Relaxed structures: Bi3AsTe6

In Bi3AsTe6, every As atom was replaced by P or Sb. Each began in the structure of Bi3AsTe6, and the atoms and the lattice relaxed within its symmetry.

Bi3AsTe6 (R3m), relaxed in rev-vdW-DF2 (VASP):
{"group": "R3m", "cell": {"a": 4.34, "c": 60.568}, "sites": [["As", "3a", 0, 0, 0.3958], ["Bi", "3a", 0, 0, 0.493], ["Bi", "3a", 0, 0, 0.8951], ["Bi", "3a", 0, 0, 0.9992], ["Te", "3a", 0, 0, 0.0868], ["Te", "3a", 0, 0, 0.194], ["Te", "3a", 0, 0, 0.3029], ["Te", "3a", 0, 0, 0.5911], ["Te", "3a", 0, 0, 0.7003], ["Te", "3a", 0, 0, 0.7969]]}

Bi3PTe6 (R3m), relaxed in rev-vdW-DF2 (VASP):
{"group": "R3m", "cell": {"a": 4.303, "c": 60.254}, "sites": [["Bi", "3a", 0, 0, 0.105], ["Bi", "3a", 0, 0, 0.5081], ["Bi", "3a", 0, 0, 0.9994], ["P", "3a", 0, 0, 0.6039], ["Te", "3a", 0, 0, 0.2047], ["Te", "3a", 0, 0, 0.2978], ["Te", "3a", 0, 0, 0.4085], ["Te", "3a", 0, 0, 0.6963], ["Te", "3a", 0, 0, 0.8066], ["Te", "3a", 0, 0, 0.9145]]}

Bi3SbTe6 (R3m), relaxed in r2SCAN+rVV10 (VASP):
{"group": "R3m", "cell": {"a": 4.372, "c": 62.623}, "sites": [["Bi", "3a", 0, 0, 0.4956], ["Bi", "3a", 0, 0, 0.8946], ["Bi", "3a", 0, 0, 0.9974], ["Sb", "3a", 0, 0, 0.3946], ["Te", "3a", 0, 0, 0.0877], ["Te", "3a", 0, 0, 0.1951], ["Te", "3a", 0, 0, 0.303], ["Te", "3a", 0, 0, 0.5889], ["Te", "3a", 0, 0, 0.6969], ["Te", "3a", 0, 0, 0.8013]]}

Bi3SbTe6 (R3m), relaxed in rev-vdW-DF2 (VASP):
{"group": "R3m", "cell": {"a": 4.398, "c": 61.3}, "sites": [["Bi", "3a", 0, 0, 0.4949], ["Bi", "3a", 0, 0, 0.8953], ["Bi", "3a", 0, 0, 0.9967], ["Sb", "3a", 0, 0, 0.3953], ["Te", "3a", 0, 0, 0.0893], ["Te", "3a", 0, 0, 0.1951], ["Te", "3a", 0, 0, 0.3014], ["Te", "3a", 0, 0, 0.5904], ["Te", "3a", 0, 0, 0.6969], ["Te", "3a", 0, 0, 0.7997]]}

Bi3SbTe6 (R3m), held on the lattice of Bi3AsTe6, relaxed in r2SCAN+rVV10 (VASP):
{"group": "R3m", "cell": {"a": 4.313, "c": 61.883}, "sites": [["Bi", "3a", 0, 0, 0.003], ["Bi", "3a", 0, 0, 0.105], ["Bi", "3a", 0, 0, 0.5047], ["Sb", "3a", 0, 0, 0.6051], ["Te", "3a", 0, 0, 0.1997], ["Te", "3a", 0, 0, 0.3031], ["Te", "3a", 0, 0, 0.4101], ["Te", "3a", 0, 0, 0.698], ["Te", "3a", 0, 0, 0.8049], ["Te", "3a", 0, 0, 0.9114]]}

Bi3SbTe6 (R3m), held on the lattice of Bi3AsTe6, relaxed in rev-vdW-DF2 (VASP):
{"group": "R3m", "cell": {"a": 4.34, "c": 60.569}, "sites": [["Bi", "3a", 0, 0, 0.4947], ["Bi", "3a", 0, 0, 0.8956], ["Bi", "3a", 0, 0, 0.9964], ["Sb", "3a", 0, 0, 0.3955], ["Te", "3a", 0, 0, 0.09], ["Te", "3a", 0, 0, 0.1951], ["Te", "3a", 0, 0, 0.3005], ["Te", "3a", 0, 0, 0.5914], ["Te", "3a", 0, 0, 0.6968], ["Te", "3a", 0, 0, 0.7989]]}
